Relaxed structures from a DFT study of Zr on Si's site at the intrinsic stacking fault on (111) in Si (Fd-3m)

They can include metastable forms, forms that only their symmetry keeps from distorting, and reference structures, such as a clean host or a free molecule. Many lattices were held, and may come from another functional. Learned potentials proposed many of the starting structures, and made any amorphous part.

A periodic cell with the fault and a point defect at one site (191 Si and 1 Zr atoms), relaxed in r2SCAN:
192
Lattice="11.54 -6.6626 0 0 13.3252 0 0 0 25.1684" pbc="T T T"
Si 5.776 -3.335 2.338
Si 9.621 -3.336 2.337
Si 0 -0.001 2.335
Si 3.842 -0.002 2.337
Si 7.694 -0.001 2.33
Si 1.92 3.326 2.337
Si 5.764 3.327 2.338
Si 9.619 3.336 2.337
Si 0 6.669 2.338
Si 3.847 6.662 2.33
Si 7.699 6.661 2.337
Si 1.922 9.998 2.337
Si 7.703 -4.447 3.134
Si 1.92 -1.109 3.132
Si 5.769 -1.111 3.113
Si 9.618 -1.112 3.113
Si 0.001 2.215 3.132
Si 3.839 2.215 3.134
Si 7.695 2.221 3.113
Si 1.923 5.55 3.113
Si 5.772 5.552 3.113
Si 9.622 5.554 3.132
Si 0.001 8.893 3.134
Si 3.847 8.884 3.113
Si 7.713 -4.453 5.498
Si 1.913 -1.105 5.493
Si 5.768 -1.111 5.467
Si 9.618 -1.113 5.467
Si 0 2.208 5.493
Si 3.827 2.209 5.498
Si 7.695 2.223 5.467
Si 1.922 5.55 5.467
Si 5.772 5.552 5.467
Si 9.627 5.558 5.493
Si 0 8.906 5.498
Si 3.846 8.885 5.467
Si 7.692 -2.221 6.248
Si 5.771 1.112 6.248
Si 9.618 1.109 6.248
Si 3.849 4.441 6.248
Si 1.922 7.771 6.248
Si 5.77 7.775 6.248
Si 9.635 -5.563 6.324
Si 3.844 -2.219 6.253
Si 1.906 1.1 6.325
Si 0 4.438 6.252
Si 7.697 4.443 6.253
Si 0 11.125 6.325
Si 3.846 -2.221 8.606
Si 7.692 -2.221 8.598
Si 5.77 1.111 8.598
Si 9.617 1.11 8.597
Si 0 4.441 8.605
Si 3.847 4.441 8.598
Si 7.694 4.442 8.605
Si 1.923 7.772 8.597
Si 5.77 7.774 8.598
Si 9.696 -5.598 8.701
Si 1.844 1.064 8.702
Si 0 11.196 8.702
Si 5.769 -3.331 9.386
Si 9.611 -3.337 9.378
Si 3.844 0.007 9.378
Si 7.693 0 9.386
Si 1.929 3.325 9.378
Si 5.771 3.332 9.386
Si 9.624 3.329 9.378
Si 0 6.662 9.386
Si 3.847 6.662 9.386
Si 7.696 6.67 9.378
Si 1.916 9.992 9.378
Si 0 0 9.801
Si 9.582 -3.226 11.738
Si 3.955 -0.023 11.738
Si 9.543 3.25 11.738
Si 1.958 3.437 11.738
Si 7.585 6.639 11.738
Si 1.997 9.911 11.738
Si 5.774 -3.333 11.758
Si 7.694 0.001 11.754
Si 5.766 3.329 11.758
Si 0.001 6.666 11.758
Si 3.847 6.663 11.754
Si 9.338 -5.392 12.517
Si 2.202 1.271 12.516
Si 0 10.786 12.513
Si 3.855 -2.227 12.562
Si 7.659 -2.181 12.561
Si 5.82 1.121 12.561
Si 9.602 1.062 12.56
Si 7.684 4.436 12.562
Si 0 4.452 12.562
Si 3.881 4.48 12.561
Si 1.94 7.724 12.561
Si 5.72 7.784 12.561
Zr 0 0.002 12.812
Si 9.549 -5.513 14.873
Si 3.858 -2.227 14.929
Si 7.692 -2.214 14.928
Si 1.991 1.149 14.873
Si 5.777 1.109 14.928
Si 9.613 1.106 14.928
Si 3.849 4.448 14.928
Si 7.683 4.436 14.928
Si 0.001 4.454 14.929
Si 1.929 7.768 14.928
Si 5.764 7.771 14.928
Si 0.001 11.027 14.871
Si 0.001 0 15.627
Si 5.778 -3.336 15.724
Si 9.622 -3.318 15.717
Si 3.857 -0.01 15.717
Si 7.694 0 15.728
Si 1.92 3.344 15.717
Si 5.763 3.327 15.723
Si 9.604 3.329 15.717
Si 0.001 6.671 15.723
Si 3.847 6.662 15.728
Si 7.684 6.652 15.717
Si 1.938 9.991 15.717
Si 0 0 18.02
Si 5.771 -3.332 18.077
Si 9.614 -3.327 18.07
Si 3.852 -0.001 18.07
Si 7.694 0 18.08
Si 1.926 3.335 18.07
Si 5.77 3.33 18.077
Si 9.615 3.327 18.069
Si 0.001 6.663 18.077
Si 3.847 6.662 18.08
Si 7.688 6.662 18.07
Si 1.926 9.989 18.069
Si 1.923 -1.11 18.836
Si 0.001 2.22 18.836
Si 9.618 5.552 18.836
Si 7.695 -4.443 18.858
Si 5.772 -1.112 18.864
Si 9.618 -1.109 18.864
Si 3.846 2.22 18.858
Si 7.692 2.22 18.864
Si 1.923 5.554 18.864
Si 5.769 5.55 18.864
Si 0.001 8.884 18.858
Si 3.849 8.883 18.864
Si 7.695 -4.443 21.215
Si 1.917 -1.107 21.201
Si 5.77 -1.112 21.219
Si 9.618 -1.111 21.219
Si 0.001 2.212 21.201
Si 3.847 2.22 21.214
Si 7.694 2.22 21.219
Si 1.924 5.551 21.219
Si 5.771 5.551 21.219
Si 9.624 5.555 21.201
Si 0.001 8.884 21.214
Si 3.847 8.883 21.219
Si 9.619 -5.553 21.998
Si 3.843 -2.219 21.998
Si 7.695 -2.223 22.004
Si 1.923 1.109 21.998
Si 5.77 1.11 22.004
Si 9.619 1.111 22.004
Si 0.001 4.436 21.998
Si 3.847 4.44 22.004
Si 7.699 4.444 21.998
Si 1.923 7.773 22.004
Si 5.772 7.773 22.004
Si 0.001 11.105 21.998
Si 9.619 -5.554 24.356
Si 3.845 -2.22 24.359
Si 7.695 -2.223 24.36
Si 1.922 1.109 24.356
Si 5.769 1.109 24.36
Si 9.618 1.112 24.36
Si 0.001 4.439 24.358
Si 3.846 4.439 24.36
Si 7.696 4.442 24.358
Si 1.923 7.774 24.36
Si 5.773 7.772 24.36
Si 0.001 11.106 24.356
Si 5.772 -3.333 25.147
Si 9.619 -3.335 25.147
Si 0.001 -0.001 25.146
Si 3.844 0 25.147
Si 7.694 -0.001 25.143
Si 1.923 3.328 25.147
Si 5.77 3.33 25.147
Si 9.619 3.333 25.147
Si 0.001 6.663 25.147
Si 3.847 6.662 25.143
Si 7.697 6.662 25.147
Si 1.922 9.996 25.147

A periodic cell with the fault and a point defect at one site (191 Si and 1 Zr atoms), relaxed in r2SCAN:
192
Lattice="11.54 -6.6626 0 0 13.3252 0 0 0 25.1684" pbc="T T T"
Si 5.766 -3.329 2.324
Si 9.619 -3.333 2.331
Si 0.002 -0.001 2.335
Si 3.848 -0.001 2.331
Si 7.695 -0.001 2.335
Si 1.925 3.329 2.331
Si 5.779 3.334 2.324
Si 9.619 3.33 2.331
Si 0.002 6.654 2.325
Si 3.849 6.661 2.335
Si 7.696 6.661 2.331
Si 1.925 9.993 2.33
Si 7.688 -4.439 3.101
Si 1.926 -1.112 3.118
Si 5.771 -1.111 3.116
Si 9.619 -1.114 3.116
Si 0.002 2.22 3.118
Si 3.856 2.224 3.101
Si 7.697 2.22 3.117
Si 1.926 5.549 3.116
Si 5.774 5.552 3.116
Si 9.618 5.551 3.118
Si 0.002 8.874 3.101
Si 3.847 8.883 3.116
Si 7.682 -4.436 5.45
Si 3.862 2.227 5.45
Si 0.002 8.867 5.45
Si 1.926 -1.112 5.472
Si 5.77 -1.11 5.471
Si 9.618 -1.115 5.471
Si 0.002 2.22 5.472
Si 7.698 2.22 5.472
Si 1.926 5.548 5.471
Si 5.774 5.552 5.471
Si 9.619 5.551 5.472
Si 3.846 8.883 5.471
Si 9.599 -5.542 6.232
Si 1.945 1.12 6.231
Si 0.002 11.08 6.231
Si 3.848 -2.222 6.258
Si 7.692 -2.222 6.251
Si 5.774 1.112 6.251
Si 9.62 1.106 6.251
Si 0.002 4.439 6.258
Si 3.852 4.441 6.251
Si 7.697 4.441 6.258
Si 1.924 7.769 6.251
Si 5.77 7.774 6.251
Si 9.594 -5.539 8.578
Si 3.849 -2.223 8.614
Si 7.692 -2.222 8.605
Si 1.95 1.123 8.577
Si 5.774 1.111 8.605
Si 9.62 1.106 8.606
Si 0.002 4.441 8.614
Si 3.852 4.44 8.606
Si 7.695 4.44 8.614
Si 1.924 7.768 8.605
Si 5.77 7.774 8.605
Si 0.002 11.074 8.578
Si 0.002 -0.002 9.227
Si 5.772 -3.333 9.402
Si 9.613 -3.33 9.397
Si 3.854 0.002 9.396
Si 7.696 -0.002 9.393
Si 1.931 3.332 9.397
Si 5.773 3.33 9.402
Si 9.619 3.324 9.397
Si 0.002 6.661 9.402
Si 3.849 6.661 9.393
Si 7.69 6.665 9.397
Si 1.925 9.986 9.397
Si 5.773 -3.333 11.775
Si 9.591 -3.277 11.769
Zr 0.002 0.001 11.841
Si 3.912 -0.005 11.768
Si 7.696 -0.001 11.762
Si 5.772 3.329 11.775
Si 9.586 3.279 11.769
Si 1.954 3.384 11.769
Si 0.003 6.661 11.775
Si 3.849 6.661 11.762
Si 7.634 6.657 11.769
Si 1.96 9.94 11.769
Si 3.851 -2.225 12.573
Si 7.673 -2.191 12.568
Si 5.81 1.114 12.567
Si 9.606 1.074 12.567
Si 0.002 4.442 12.574
Si 7.693 4.438 12.574
Si 3.872 4.47 12.567
Si 1.94 7.736 12.567
Si 5.735 7.777 12.567
Si 9.393 -5.424 12.654
Si 2.151 1.238 12.652
Si 0.003 10.846 12.651
Si 3.849 -2.222 14.947
Si 7.693 -2.218 14.94
Si 5.778 1.11 14.94
Si 9.617 1.104 14.94
Si 0.003 4.439 14.948
Si 3.853 4.444 14.94
Si 7.697 4.441 14.948
Si 1.928 7.766 14.94
Si 5.767 7.772 14.94
Si 9.583 -5.533 14.984
Si 1.962 1.129 14.982
Si 0.003 11.061 14.982
Si 5.773 -3.333 15.732
Si 0.003 -0.002 15.695
Si 7.696 -0.001 15.735
Si 5.773 3.33 15.732
Si 0.003 6.661 15.732
Si 3.85 6.661 15.735
Si 9.615 -3.315 15.752
Si 3.867 -0.006 15.752
Si 1.931 3.347 15.752
Si 9.607 3.318 15.752
Si 7.679 6.656 15.752
Si 1.939 9.98 15.752
Si 5.774 -3.334 18.087
Si 9.618 -3.324 18.1
Si 0.003 -0.002 18.062
Si 3.858 -0.005 18.099
Si 7.696 -0.002 18.089
Si 1.927 3.339 18.1
Si 5.772 3.329 18.087
Si 9.612 3.324 18.099
Si 0.003 6.662 18.087
Si 3.849 6.661 18.089
Si 7.688 6.657 18.1
Si 1.933 9.987 18.099
Si 7.696 -4.443 18.873
Si 1.924 -1.111 18.864
Si 5.779 -1.116 18.878
Si 9.62 -1.105 18.879
Si 0.003 2.217 18.864
Si 3.85 2.22 18.873
Si 7.69 2.216 18.879
Si 5.767 5.547 18.879
Si 1.926 5.558 18.879
Si 9.622 5.552 18.864
Si 0.003 8.881 18.873
Si 3.855 8.879 18.878
Si 7.695 -4.443 21.228
Si 1.923 -1.11 21.22
Si 5.775 -1.113 21.23
Si 9.619 -1.109 21.23
Si 0.002 2.216 21.22
Si 3.849 2.219 21.228
Si 7.693 2.218 21.23
Si 5.77 5.549 21.23
Si 1.926 5.554 21.23
Si 9.622 5.552 21.22
Si 0.003 8.882 21.228
Si 3.852 8.88 21.23
Si 9.62 -5.554 22.008
Si 3.847 -2.221 22.004
Si 7.698 -2.223 22.013
Si 1.925 1.109 22.008
Si 5.771 1.108 22.013
Si 9.619 1.111 22.013
Si 0.003 4.438 22.004
Si 3.848 4.44 22.013
Si 7.698 4.441 22.004
Si 1.927 7.773 22.013
Si 5.774 7.77 22.013
Si 0.003 11.104 22.008
Si 9.619 -5.554 24.363
Si 3.846 -2.221 24.357
Si 7.696 -2.222 24.366
Si 1.925 1.109 24.363
Si 5.772 1.109 24.366
Si 9.619 1.109 24.366
Si 0.002 4.437 24.357
Si 3.849 4.44 24.366
Si 7.699 4.442 24.357
Si 1.926 7.772 24.366
Si 5.772 7.771 24.366
Si 0.002 11.104 24.363
Si 5.768 -3.33 25.141
Si 9.62 -3.333 25.146
Si 0.002 -0.001 25.148
Si 3.848 -0.002 25.146
Si 7.696 -0.001 25.149
Si 1.925 3.329 25.146
Si 5.776 3.332 25.141
Si 9.619 3.331 25.146
Si 0.003 6.657 25.141
Si 3.849 6.661 25.149
Si 7.697 6.661 25.146
Si 1.926 9.994 25.146

A periodic cell with the fault and a point defect at one site (191 Si and 1 Zr atoms), relaxed in r2SCAN:
192
Lattice="11.54 -6.6626 0 0 13.3252 0 0 0 25.1684" pbc="T T T"
Si 5.766 -3.328 2.332
Si 9.621 -3.335 2.346
Si 0.001 0.001 2.349
Si 3.842 0 2.346
Si 7.694 0.001 2.334
Si 1.921 3.328 2.346
Si 5.776 3.335 2.332
Si 9.619 3.337 2.347
Si 0.001 6.658 2.332
Si 3.847 6.663 2.334
Si 7.7 6.662 2.347
Si 1.923 10 2.346
Si 7.689 -4.438 3.118
Si 5.77 -1.109 3.121
Si 9.617 -1.111 3.121
Si 3.854 2.225 3.118
Si 7.696 2.222 3.121
Si 1.925 5.551 3.121
Si 5.772 5.554 3.121
Si 0.001 8.878 3.118
Si 3.846 8.884 3.121
Si 1.917 -1.105 3.15
Si 0.001 2.213 3.15
Si 9.625 5.557 3.151
Si 7.673 -4.43 5.471
Si 1.921 -1.109 5.523
Si 5.77 -1.109 5.474
Si 9.616 -1.111 5.474
Si 0 2.218 5.523
Si 3.867 2.233 5.471
Si 7.695 2.22 5.474
Si 1.925 5.551 5.474
Si 5.771 5.554 5.474
Si 9.62 5.554 5.523
Si 0 8.86 5.471
Si 3.845 8.883 5.474
Si 9.578 -5.529 6.301
Si 3.855 -2.225 6.271
Si 7.691 -2.213 6.269
Si 1.963 1.133 6.3
Si 5.779 1.109 6.269
Si 9.611 1.104 6.269
Si 3.85 4.45 6.269
Si 7.687 4.438 6.271
Si 0 4.451 6.27
Si 1.929 7.767 6.269
Si 5.762 7.771 6.269
Si 0 11.059 6.301
Zr 0.001 0 8.515
Si 7.657 -2.181 8.62
Si 5.822 1.12 8.621
Si 9.6 1.059 8.621
Si 7.682 4.435 8.618
Si -0.001 4.453 8.617
Si 3.882 4.481 8.62
Si 1.941 7.721 8.62
Si 5.718 7.783 8.621
Si 3.856 11.097 8.617
Si 9.344 -5.396 8.671
Si 2.198 1.268 8.669
Si -0.001 10.789 8.671
Si 5.773 -3.334 9.416
Si 9.578 -3.225 9.433
Si 3.957 -0.021 9.433
Si 7.694 -0.001 9.423
Si 9.543 3.245 9.433
Si 5.766 3.328 9.416
Si 1.961 3.437 9.433
Si 7.582 6.641 9.433
Si 0 6.665 9.416
Si 3.847 6.662 9.423
Si 1.996 9.907 9.433
Si 0 -0.001 11.423
Si 9.61 -3.335 11.793
Si 3.846 0.006 11.793
Si 7.693 -0.001 11.79
Si 1.929 3.327 11.793
Si 5.77 3.33 11.787
Si 9.622 3.326 11.793
Si -0.001 6.661 11.787
Si 3.846 6.661 11.79
Si 7.692 6.668 11.793
Si 1.917 9.989 11.793
Si 5.769 9.993 11.787
Si 1.856 1.071 12.486
Si 9.683 7.733 12.486
Si -0.001 11.18 12.486
Si 7.69 -2.223 12.581
Si 5.769 1.111 12.581
Si 9.617 1.108 12.581
Si -0.001 4.44 12.57
Si 3.848 4.439 12.581
Si 7.693 4.441 12.57
Si 1.921 7.771 12.581
Si 5.769 7.774 12.581
Si 3.845 11.103 12.57
Si 9.632 -5.562 14.879
Si 3.848 -2.223 14.941
Si 7.693 -2.223 14.949
Si 1.907 1.1 14.879
Si 5.769 1.11 14.949
Si 9.617 1.11 14.949
Si 0 4.442 14.941
Si 3.846 4.44 14.949
Si 7.692 4.44 14.941
Si 1.922 7.772 14.949
Si 5.771 7.772 14.949
Si 0 11.122 14.879
Si 5.769 -3.332 15.734
Si 9.619 -3.348 15.71
Si 0 -0.001 15.71
Si 3.832 0.004 15.71
Si 7.693 -0.001 15.735
Si 1.921 3.315 15.71
Si 5.771 3.331 15.734
Si 9.629 3.341 15.71
Si 0 6.661 15.734
Si 3.847 6.662 15.735
Si 7.708 6.667 15.71
Si 1.911 10.003 15.71
Si 5.77 -3.332 18.086
Si 9.618 -3.339 18.07
Si 0 0 18.067
Si 3.84 0.002 18.07
Si 7.693 0 18.087
Si 1.922 3.324 18.069
Si 5.771 3.331 18.086
Si 9.622 3.336 18.07
Si 0 6.662 18.086
Si 3.847 6.662 18.087
Si 7.7 6.665 18.07
Si 1.918 9.998 18.07
Si 7.696 -4.443 18.864
Si 1.92 -1.109 18.861
Si 5.765 -1.108 18.863
Si 9.617 -1.117 18.863
Si 0 2.217 18.861
Si 3.845 2.219 18.864
Si 7.699 2.223 18.863
Si 1.924 5.546 18.863
Si 5.776 5.555 18.863
Si 9.62 5.554 18.861
Si 0 8.886 18.864
Si 3.842 8.886 18.863
Si 7.696 -4.442 21.221
Si 1.923 -1.109 21.219
Si 5.769 -1.109 21.221
Si 9.618 -1.112 21.221
Si 0.001 2.219 21.218
Si 3.846 2.22 21.221
Si 7.696 2.222 21.221
Si 1.924 5.551 21.221
Si 5.773 5.553 21.221
Si 9.619 5.553 21.219
Si 0.001 8.886 21.221
Si 3.846 8.885 21.221
Si 9.619 -5.552 22.009
Si 3.845 -2.219 22.006
Si 7.695 -2.221 22.007
Si 1.923 1.11 22.008
Si 5.77 1.111 22.007
Si 9.618 1.111 22.007
Si 0.001 4.44 22.006
Si 3.848 4.441 22.007
Si 7.697 4.444 22.006
Si 1.924 7.774 22.007
Si 5.772 7.774 22.007
Si 0.001 11.106 22.009
Si 9.619 -5.552 24.366
Si 3.846 -2.219 24.363
Si 7.697 -2.221 24.365
Si 1.923 1.11 24.366
Si 5.769 1.11 24.365
Si 9.618 1.114 24.365
Si 0.001 4.44 24.362
Si 3.846 4.441 24.365
Si 7.697 4.444 24.363
Si 1.924 7.776 24.365
Si 5.773 7.773 24.365
Si 0.001 11.107 24.366
Si 5.77 -3.33 25.146
Si 7.695 0.001 25.148
Si 5.773 3.333 25.146
Si 0.001 6.662 25.146
Si 3.848 6.663 25.148
Si 9.621 -3.333 25.155
Si 0.002 0.001 25.157
Si 3.844 -0.001 25.155
Si 1.921 3.33 25.155
Si 9.619 3.336 25.155
Si 7.699 6.662 25.155
Si 1.924 9.999 25.155

A periodic cell with the fault and a point defect at one site (191 Si and 1 Zr atoms), relaxed in r2SCAN:
192
Lattice="11.54 -6.6626 0 0 13.3252 0 0 0 25.1684" pbc="T T T"
Si 5.76 -3.326 2.312
Si 9.618 -3.332 2.324
Si 0.002 -0.001 2.332
Si 3.85 -0.001 2.324
Si 7.696 -0.001 2.329
Si 1.927 3.33 2.324
Si 5.785 3.337 2.311
Si 9.619 3.329 2.324
Si 0.002 6.647 2.311
Si 3.849 6.661 2.329
Si 7.695 6.662 2.324
Si 1.925 9.991 2.324
Si 7.681 -4.435 3.083
Si 1.928 -1.113 3.112
Si 5.771 -1.111 3.111
Si 9.619 -1.114 3.111
Si 0.002 2.222 3.112
Si 3.865 2.228 3.082
Si 7.698 2.22 3.111
Si 1.926 5.549 3.111
Si 9.617 5.55 3.112
Si 5.774 5.552 3.111
Si 0.003 8.864 3.082
Si 3.847 8.883 3.111
Si 7.675 -4.431 5.427
Si 3.871 2.232 5.426
Si 0.002 8.857 5.426
Si 1.931 -1.115 5.467
Si 5.773 -1.111 5.467
Si 9.618 -1.112 5.467
Si 0.003 2.226 5.467
Si 7.696 2.219 5.467
Si 9.614 5.547 5.467
Si 1.927 5.551 5.467
Si 5.772 5.552 5.467
Si 3.848 8.882 5.467
Si 9.591 -5.537 6.201
Si 1.955 1.126 6.2
Si 0.002 11.069 6.2
Si 3.852 -2.224 6.255
Si 7.695 -2.222 6.251
Si 5.773 1.11 6.251
Si 9.62 1.108 6.251
Si 0.003 4.444 6.256
Si 3.85 4.44 6.251
Si 7.693 4.438 6.255
Si 1.925 7.771 6.251
Si 5.772 7.773 6.251
Si 9.424 -5.441 8.525
Si 2.124 1.225 8.522
Si 0 10.874 8.523
Si 3.85 -2.224 8.61
Si 7.675 -2.199 8.608
Si 5.802 1.115 8.608
Si 9.609 1.08 8.608
Si 0.002 4.444 8.61
Si 7.692 4.439 8.61
Si 3.869 4.464 8.608
Si 1.936 7.742 8.608
Si 5.742 7.779 8.608
Si 5.772 -3.332 9.402
Si 9.593 -3.286 9.405
Zr 0.006 -0.003 9.417
Si 3.901 -0.002 9.405
Si 7.696 -0.002 9.403
Si 5.771 3.33 9.402
Si 9.59 3.284 9.405
Si 1.951 3.378 9.405
Si 0.002 6.661 9.402
Si 3.849 6.662 9.403
Si 7.643 6.66 9.405
Si 1.952 9.947 9.404
Si 5.773 -3.333 11.775
Si 9.615 -3.331 11.779
Si 3.852 0.002 11.779
Si 7.696 -0.001 11.773
Si 1.93 3.332 11.779
Si 5.772 3.33 11.775
Si 9.62 3.325 11.779
Si 0.002 6.662 11.775
Si 3.849 6.661 11.773
Si 7.692 6.664 11.779
Si 1.925 9.988 11.779
Si 0.002 -0.001 12.002
Si 9.586 -5.535 12.614
Si 3.849 -2.222 12.567
Si 7.693 -2.22 12.571
Si 1.957 1.127 12.614
Si 5.775 1.11 12.57
Si 9.618 1.106 12.57
Si 0.002 4.441 12.567
Si 3.851 4.443 12.571
Si 7.695 4.44 12.567
Si 1.927 7.769 12.57
Si 5.769 7.772 12.57
Si 0.002 11.066 12.614
Si 3.846 -2.221 14.942
Si 7.693 -2.22 14.943
Si 5.775 1.111 14.943
Si 9.619 1.106 14.943
Si 0.002 4.438 14.942
Si 3.852 4.442 14.943
Si 7.698 4.442 14.942
Si 1.926 7.768 14.943
Si 5.769 7.773 14.943
Si 9.599 -5.542 14.978
Si 1.945 1.121 14.978
Si 0.002 11.08 14.978
Si 5.77 -3.331 15.73
Si 9.616 -3.321 15.745
Si 0.003 -0.001 15.725
Si 3.86 -0.004 15.745
Si 7.696 -0.001 15.732
Si 1.929 3.341 15.745
Si 5.775 3.331 15.73
Si 9.611 3.322 15.745
Si 0.003 6.659 15.73
Si 3.849 6.662 15.732
Si 7.685 6.659 15.745
Si 1.934 9.985 15.745
Si 5.773 -3.333 18.084
Si 9.619 -3.327 18.094
Si 0.002 -0.001 18.078
Si 3.854 -0.005 18.094
Si 7.696 -0.001 18.085
Si 1.925 3.336 18.094
Si 5.772 3.329 18.084
Si 9.614 3.327 18.094
Si 0.003 6.662 18.084
Si 3.849 6.661 18.085
Si 7.691 6.658 18.093
Si 1.931 9.99 18.094
Si 7.696 -4.443 18.868
Si 1.925 -1.111 18.867
Si 5.777 -1.114 18.872
Si 9.619 -1.107 18.872
Si 0.002 2.218 18.866
Si 3.849 2.22 18.868
Si 7.692 2.217 18.872
Si 5.769 5.548 18.872
Si 1.926 5.555 18.872
Si 9.62 5.552 18.866
Si 0.003 8.882 18.868
Si 3.853 8.88 18.872
Si 7.695 -4.443 21.222
Si 1.924 -1.111 21.219
Si 5.775 -1.113 21.224
Si 9.619 -1.109 21.224
Si 0.002 2.217 21.219
Si 3.849 2.219 21.222
Si 7.694 2.218 21.224
Si 5.77 5.55 21.224
Si 1.926 5.553 21.224
Si 9.621 5.552 21.219
Si 0.002 8.882 21.222
Si 3.851 8.881 21.224
Si 9.619 -5.554 22.005
Si 3.848 -2.221 21.999
Si 7.697 -2.222 22.006
Si 1.925 1.109 22.005
Si 5.772 1.108 22.006
Si 9.619 1.111 22.006
Si 0.003 4.439 21.998
Si 3.848 4.44 22.006
Si 7.698 4.441 21.998
Si 1.926 7.773 22.006
Si 5.773 7.771 22.006
Si 0.002 11.104 22.005
Si 3.845 -2.22 24.349
Si 0.002 4.436 24.349
Si 7.699 4.443 24.349
Si 9.619 -5.554 24.359
Si 7.696 -2.222 24.359
Si 1.925 1.109 24.359
Si 5.772 1.109 24.359
Si 9.619 1.109 24.359
Si 3.849 4.441 24.359
Si 1.926 7.772 24.359
Si 5.772 7.772 24.359
Si 0.002 11.104 24.359
Si 5.766 -3.329 25.131
Si 9.62 -3.332 25.139
Si 0.002 -0.001 25.145
Si 3.849 -0.002 25.139
Si 7.696 -0.001 25.143
Si 1.925 3.33 25.139
Si 5.779 3.334 25.13
Si 9.618 3.331 25.139
Si 0.002 6.654 25.13
Si 3.849 6.661 25.143
Si 7.696 6.66 25.139
Si 1.926 9.993 25.139
